Relaxed structures: P6422 TaSi2(10-10) on Cmcm Pd3S(001)

2 cells of TaSi2(10-10) on 3 of Pd3S(001), with [1-210] along [1-10]; the film is strained by −0.4% and −4.9% in the plane and +1.1% along its normal. The learned potential PET-MAD placed the film on the substrate, for up to three pairs of terminations. DFT then relaxed up to 6 Å on each side of the interface, with the rest of the substrate held and the rest of the film rigid, and the same atoms of each slab alone.

The interface (36 Pd, 12 S, 36 Si and 18 Ta atoms), relaxed in r2SCAN+rVV10:
102
Lattice="4.5546 0 0 -0.3463 12.9996 0 0 0 38.4" pbc="T T F"
S 3.633 1.27 7.458
S 0.481 5.603 7.458
S 1.883 9.936 7.458
Pd 1.419 1.893 7.713
Pd 3.725 3.571 7.715
Pd 2.821 6.226 7.713
Pd 0.574 7.904 7.715
Pd 4.224 10.559 7.713
Pd 1.976 12.237 7.715
Pd 1.427 4.307 9.128
Pd 2.83 8.64 9.128
Pd -0.322 12.973 9.128
Pd 2.303 0.668 10.701
Pd 0.065 2.351 10.701
S 2.395 2.979 10.722
Pd 3.705 5.002 10.701
Pd 1.468 6.684 10.701
S 3.797 7.312 10.722
Pd 0.554 9.335 10.701
Pd 2.87 11.017 10.701
S 0.646 11.646 10.722
Pd 0 0 12.273
Pd 1.403 4.333 12.273
Pd 2.805 8.666 12.273
S 3.586 1.431 13.813
Pd 1.342 2.045 13.782
Pd 3.638 3.742 13.847
S 1.867 10.028 13.799
Pd 4.17 10.7 13.842
S 0.44 5.706 13.88
Pd 2.731 6.349 13.855
Pd 0.492 8.053 13.861
Pd 1.944 12.397 13.857
Pd 0.07 0.181 15.411
Pd 2.8 8.691 15.411
Pd 1.379 4.33 15.465
S 1.116 11.651 16.458
Pd 0.556 9.354 16.756
S 2.432 3.014 17.001
S 3.86 7.363 17.026
Pd 1.524 6.686 17.073
Pd 2.409 0.727 17.168
Pd 3.703 5.004 17.3
Pd 3.401 11.375 17.268
Pd 0.145 2.293 17.361
Pd 2.488 8.98 18.602
Pd 1.401 4.34 18.762
Pd 1.229 11.607 18.905
Ta 4.037 0.419 19.338
Ta 4.3 7.008 19.397
Si 3.447 10.891 19.649
Si 0.562 2.575 20
Si 3.317 4.825 19.965
Si 0.767 9.186 20.172
Si 1.818 0.565 20.629
Si 1.992 6.961 20.637
Ta 2.966 2.712 21.511
Ta 0.836 4.826 21.55
Ta 3.004 9.145 21.555
Ta 0.556 11.321 21.609
Si 4.196 0.496 22.161
Si 4.179 6.991 22.246
Si 0.687 2.652 22.917
Si 3.124 4.843 22.927
Si 2.885 11.328 22.938
Si 0.64 9.154 22.987
Ta 1.958 0.508 23.538
Ta 1.873 6.974 23.574
Si 3.111 2.679 24.241
Si 0.713 4.809 24.26
Si 2.988 9.168 24.264
Si 0.515 11.327 24.274
Si 4.251 0.504 24.89
Si 4.133 6.984 24.909
Ta 0.817 2.68 25.704
Ta 3.015 4.806 25.703
Ta 0.644 9.18 25.704
Ta 2.842 11.306 25.703
Si 2.001 0.493 26.454
Si 1.828 6.993 26.454
Si 3.07 2.651 27.117
Si 0.762 4.837 27.115
Si 2.896 9.151 27.117
Si 0.589 11.337 27.115
Ta 4.278 0.493 27.742
Ta 4.104 6.993 27.742
Si 0.907 2.654 28.406
Si 2.924 4.831 28.406
Si 0.734 9.154 28.406
Si 2.75 11.331 28.406
Si 2.003 0.493 29.205
Si 1.83 6.993 29.205
Ta 3.166 2.698 29.828
Ta 0.667 4.787 29.826
Ta 2.993 9.198 29.828
Ta 0.494 11.286 29.826
Si 4.277 0.489 30.548
Si 4.104 6.988 30.548
Si 1.001 2.442 31.102
Si 2.828 5.038 31.109
Si 0.828 8.942 31.102
Si 2.655 11.538 31.109

The strained slab of P6422 TaSi2(10-10) alone (36 Si and 18 Ta atoms), relaxed in r2SCAN+rVV10:
54
Lattice="4.5546 0 0 -0.3463 12.9996 0 0 0 25.6" pbc="T T F"
Ta 4.443 0.594 7.032
Ta 4.27 7.096 7.032
Si 0.936 2.781 7.4
Si 3.226 4.908 7.401
Si 0.758 9.285 7.399
Si 3.057 11.404 7.4
Si 2.165 0.597 8.12
Si 1.992 7.096 8.12
Ta 3.257 2.768 8.912
Ta 0.902 4.922 8.913
Ta 3.082 9.268 8.913
Ta 0.731 11.422 8.913
Si 4.443 0.595 9.672
Si 4.269 7.095 9.672
Si 0.937 2.754 10.311
Si 3.222 4.937 10.311
Si 0.762 9.253 10.311
Si 3.05 11.436 10.311
Ta 2.166 0.595 10.998
Ta 1.992 7.095 10.998
Si 3.304 2.78 11.633
Si 0.853 4.909 11.633
Si 3.13 9.28 11.633
Si 0.68 11.409 11.633
Si 4.442 0.595 12.316
Si 4.269 7.095 12.317
Ta 0.979 2.782 13.091
Ta 3.177 4.908 13.089
Ta 0.806 9.282 13.091
Ta 3.004 11.408 13.089
Si 2.164 0.595 13.84
Si 1.99 7.095 13.84
Si 3.232 2.753 14.503
Si 0.924 4.939 14.501
Si 3.058 9.253 14.503
Si 0.751 11.439 14.501
Ta 4.44 0.595 15.128
Ta 4.267 7.094 15.128
Si 1.069 2.756 15.792
Si 3.086 4.933 15.792
Si 0.896 9.256 15.792
Si 2.913 11.433 15.792
Si 2.165 0.595 16.591
Si 1.992 7.094 16.591
Ta 3.328 2.799 17.214
Ta 0.829 4.888 17.212
Ta 3.155 9.299 17.214
Ta 0.656 11.388 17.212
Si 4.439 0.59 17.934
Si 4.266 7.09 17.934
Si 1.163 2.544 18.488
Si 2.99 5.14 18.495
Si 0.99 9.043 18.488
Si 2.817 11.64 18.495

The interface (36 Pd, 12 S, 36 Si and 18 Ta atoms), relaxed in r2SCAN+rVV10:
102
Lattice="4.5546 0 0 -0.3463 12.9996 0 0 0 38.4" pbc="T T F"
S 3.633 1.27 7.358
S 0.481 5.603 7.358
S 1.883 9.936 7.358
Pd 1.419 1.893 7.612
Pd 3.725 3.571 7.615
Pd 2.821 6.226 7.612
Pd 0.574 7.904 7.615
Pd 4.224 10.559 7.612
Pd 1.976 12.237 7.615
Pd 1.427 4.307 9.027
Pd 2.83 8.64 9.027
Pd -0.322 12.973 9.027
Pd 2.303 0.668 10.6
Pd 0.065 2.351 10.6
S 2.395 2.979 10.621
Pd 3.705 5.002 10.6
Pd 1.468 6.684 10.6
S 3.797 7.312 10.621
Pd 0.554 9.335 10.6
Pd 2.87 11.017 10.6
S 0.646 11.646 10.621
Pd 0 0 12.172
Pd 1.403 4.333 12.172
Pd 2.805 8.666 12.172
S 3.569 1.356 13.727
Pd 1.323 2.006 13.747
Pd 3.647 3.709 13.731
S 0.404 5.719 13.731
Pd 2.719 6.364 13.738
Pd 4.136 10.66 13.714
Pd 1.897 12.347 13.695
Pd 0.487 8.048 13.777
S 1.843 10.005 13.756
Pd 1.413 4.404 15.3
Pd -0.341 12.958 15.266
Pd 2.82 8.665 15.37
Pd 0.182 2.293 16.722
S 2.502 2.923 16.68
S 0.794 11.558 16.679
Pd 2.431 0.629 17.014
Pd 3.704 4.965 16.997
S 3.752 7.344 16.982
Pd 0.581 9.263 17.011
Pd 3.011 10.952 17.034
Pd 1.455 6.688 17.099
Pd 1.42 4.156 18.426
Pd -0.164 12.956 18.374
Pd 2.357 9.141 19.228
Si 3.647 4.803 19.435
Si 1.239 7.033 19.418
Si 1.908 0.965 19.474
Si 3.334 11.307 19.537
Si 0.116 9.236 20.099
Si 0.378 2.794 20.166
Ta 3.881 0.606 21.012
Ta 1.397 5.029 21.046
Ta 3.62 7.046 21.011
Ta 1.142 11.501 20.959
Si 2.639 2.798 21.623
Si 2.395 9.283 21.71
Si 1.616 0.642 22.372
Si 3.642 4.931 22.416
Si 1.381 7.142 22.418
Si 3.418 11.439 22.362
Ta 0.349 2.785 23.039
Ta 0.132 9.297 23.017
Si 3.761 0.608 23.706
Si 1.466 4.959 23.732
Si 3.567 7.109 23.701
Si 1.272 11.477 23.684
Si 2.618 2.785 24.353
Si 2.416 9.295 24.368
Ta 1.511 0.603 25.157
Ta 3.695 4.977 25.159
Ta 1.338 7.102 25.157
Ta 3.522 11.477 25.159
Si 0.325 2.79 25.905
Si 0.152 9.289 25.905
Si 3.828 0.622 26.579
Si 1.377 4.96 26.584
Si 3.655 7.122 26.579
Si 1.204 11.46 26.584
Ta 2.601 2.789 27.194
Ta 2.428 9.289 27.194
Si 1.469 0.629 27.894
Si 3.739 4.95 27.897
Si 1.296 7.128 27.894
Si 3.566 11.45 27.897
Si 0.327 2.793 28.484
Si 0.154 9.293 28.484
Ta 3.794 0.601 29.294
Ta 1.416 4.981 29.295
Ta 3.621 7.1 29.294
Ta 1.242 11.481 29.295
Si 2.601 2.789 30.017
Si 2.428 9.288 30.017
Si 1.445 0.589 30.822
Si 3.761 4.988 30.819
Si 1.272 7.089 30.822
Si 3.588 11.488 30.819
Ta 0.323 2.788 31.113
Ta 0.15 9.288 31.113

The strained slab of P6422 TaSi2(10-10) alone (36 Si and 18 Ta atoms), relaxed in r2SCAN+rVV10:
54
Lattice="4.5546 0 0 -0.3463 12.9996 0 0 0 25.6" pbc="T T F"
Si 1.645 0.874 7.032
Si 3.582 4.691 7.033
Si 1.472 7.373 7.032
Si 3.409 11.191 7.033
Si 0.335 2.782 7.58
Si 0.162 9.282 7.58
Ta 3.846 0.573 8.32
Ta 1.38 4.991 8.32
Ta 3.673 7.072 8.32
Ta 1.207 11.49 8.321
Si 2.613 2.781 8.954
Si 2.44 9.281 8.954
Si 1.583 0.639 9.723
Si 3.643 4.924 9.724
Si 1.41 7.139 9.723
Si 3.47 11.424 9.724
Ta 0.335 2.781 10.417
Ta 0.162 9.281 10.417
Si 3.751 0.604 11.039
Si 1.475 4.959 11.039
Si 3.578 7.103 11.039
Si 1.302 11.459 11.039
Si 2.613 2.782 11.71
Si 2.439 9.282 11.71
Ta 1.521 0.594 12.501
Ta 3.705 4.968 12.503
Ta 1.348 7.094 12.501
Ta 3.532 11.468 12.503
Si 0.335 2.781 13.249
Si 0.162 9.281 13.249
Si 3.838 0.613 13.923
Si 1.387 4.952 13.928
Si 3.665 7.113 13.923
Si 1.214 11.452 13.928
Ta 2.611 2.78 14.538
Ta 2.438 9.28 14.538
Si 1.479 0.62 15.238
Si 3.749 4.942 15.24
Si 1.306 7.12 15.238
Si 3.576 11.441 15.24
Si 0.337 2.785 15.827
Si 0.164 9.284 15.827
Ta 3.804 0.592 16.637
Ta 1.426 4.973 16.639
Ta 3.631 7.092 16.637
Ta 1.252 11.473 16.639
Si 2.611 2.78 17.361
Si 2.438 9.28 17.361
Si 1.455 0.58 18.166
Si 3.771 4.979 18.162
Si 1.282 7.08 18.166
Si 3.598 11.479 18.162
Ta 0.333 2.78 18.457
Ta 0.16 9.28 18.457

The interface (36 Pd, 12 S, 36 Si and 18 Ta atoms), relaxed in r2SCAN+rVV10:
102
Lattice="4.5546 0 0 -0.3463 12.9996 0 0 0 38.4" pbc="T T F"
Pd 1.495 4.212 7.106
Pd 2.898 8.545 7.106
Pd -0.254 12.878 7.106
S 3.591 1.329 8.422
S 0.44 5.662 8.422
S 1.842 9.995 8.422
Pd 1.386 1.92 8.569
Pd 3.707 3.608 8.57
Pd 2.789 6.253 8.569
Pd 0.555 7.942 8.57
Pd 4.192 10.586 8.569
Pd 1.958 12.275 8.57
Pd 1.413 4.323 10.076
Pd 2.816 8.657 10.076
Pd -0.336 12.99 10.076
Pd 2.302 0.662 11.644
Pd 0.067 2.349 11.644
Pd 3.704 4.995 11.644
Pd 1.47 6.683 11.644
Pd 0.553 9.329 11.644
Pd 2.873 11.016 11.644
S 2.398 2.972 11.652
S 3.801 7.305 11.652
S 0.649 11.638 11.652
Pd 0 0 13.206
Pd 1.403 4.333 13.206
Pd 2.805 8.666 13.206
S 1.837 10.024 14.741
Pd 4.136 10.672 14.703
Pd 1.897 12.385 14.732
S 3.559 1.403 14.775
Pd 1.315 2.028 14.792
Pd 3.631 3.725 14.796
S 0.447 5.685 14.802
Pd 2.742 6.349 14.812
Pd 0.507 8.037 14.795
Pd 4.521 0.022 16.306
Pd 1.397 4.325 16.408
Pd 2.83 8.716 16.354
S 0.917 11.52 17.481
S 3.815 7.309 17.892
Pd 2.27 0.615 18.025
Pd -0.007 2.277 18.045
S 2.306 2.982 18.047
Pd 3.733 4.976 17.954
Pd 1.559 6.71 17.952
Pd 0.586 9.242 18.027
Pd 3.116 11.026 18.084
Ta 1.287 4.553 19.637
Ta 0.908 11.445 19.849
Si 2.157 6.872 20.345
Si 2.396 0.574 20.399
Si 0.057 2.533 20.42
Si -0.081 9.199 20.357
Si 3.518 4.757 20.877
Si 3.185 11.33 20.912
Ta -0.096 6.997 21.817
Ta 2.16 9.105 21.802
Ta 0.124 0.448 21.884
Ta 2.345 2.656 21.901
Si 1.137 4.818 22.5
Si 0.973 11.283 22.588
Si 2.164 6.953 23.216
Si -0.095 9.148 23.218
Si 2.364 0.456 23.253
Si 0.109 2.647 23.255
Ta 3.414 4.805 23.865
Ta 3.243 11.297 23.92
Si -0.01 6.99 24.531
Si 2.099 9.109 24.534
Si 0.174 0.477 24.567
Si 2.286 2.623 24.561
Si 1.136 4.801 25.191
Si 0.965 11.298 25.225
Ta 2.403 0.487 26.005
Ta 0.046 2.613 26.003
Ta 2.23 6.987 26.005
Ta -0.128 9.113 26.003
Si 3.414 4.8 26.755
Si 3.241 11.3 26.755
Si 0.1 0.458 27.418
Si 2.348 2.644 27.416
Si -0.073 6.958 27.418
Si 2.175 9.143 27.416
Ta 1.135 4.799 28.043
Ta 0.962 11.299 28.043
Si 2.493 0.461 28.707
Si -0.046 2.638 28.707
Si 2.32 6.961 28.707
Si -0.219 9.138 28.707
Si 3.415 4.799 29.506
Si 3.242 11.299 29.506
Ta 0.197 0.504 30.129
Ta 2.253 2.593 30.127
Ta 0.023 7.004 30.129
Ta 2.079 9.093 30.127
Si 1.135 4.795 30.849
Si 0.962 11.295 30.849
Si 2.587 0.249 31.403
Si 4.413 2.845 31.41
Si 2.414 6.748 31.403
Si 4.24 9.345 31.41
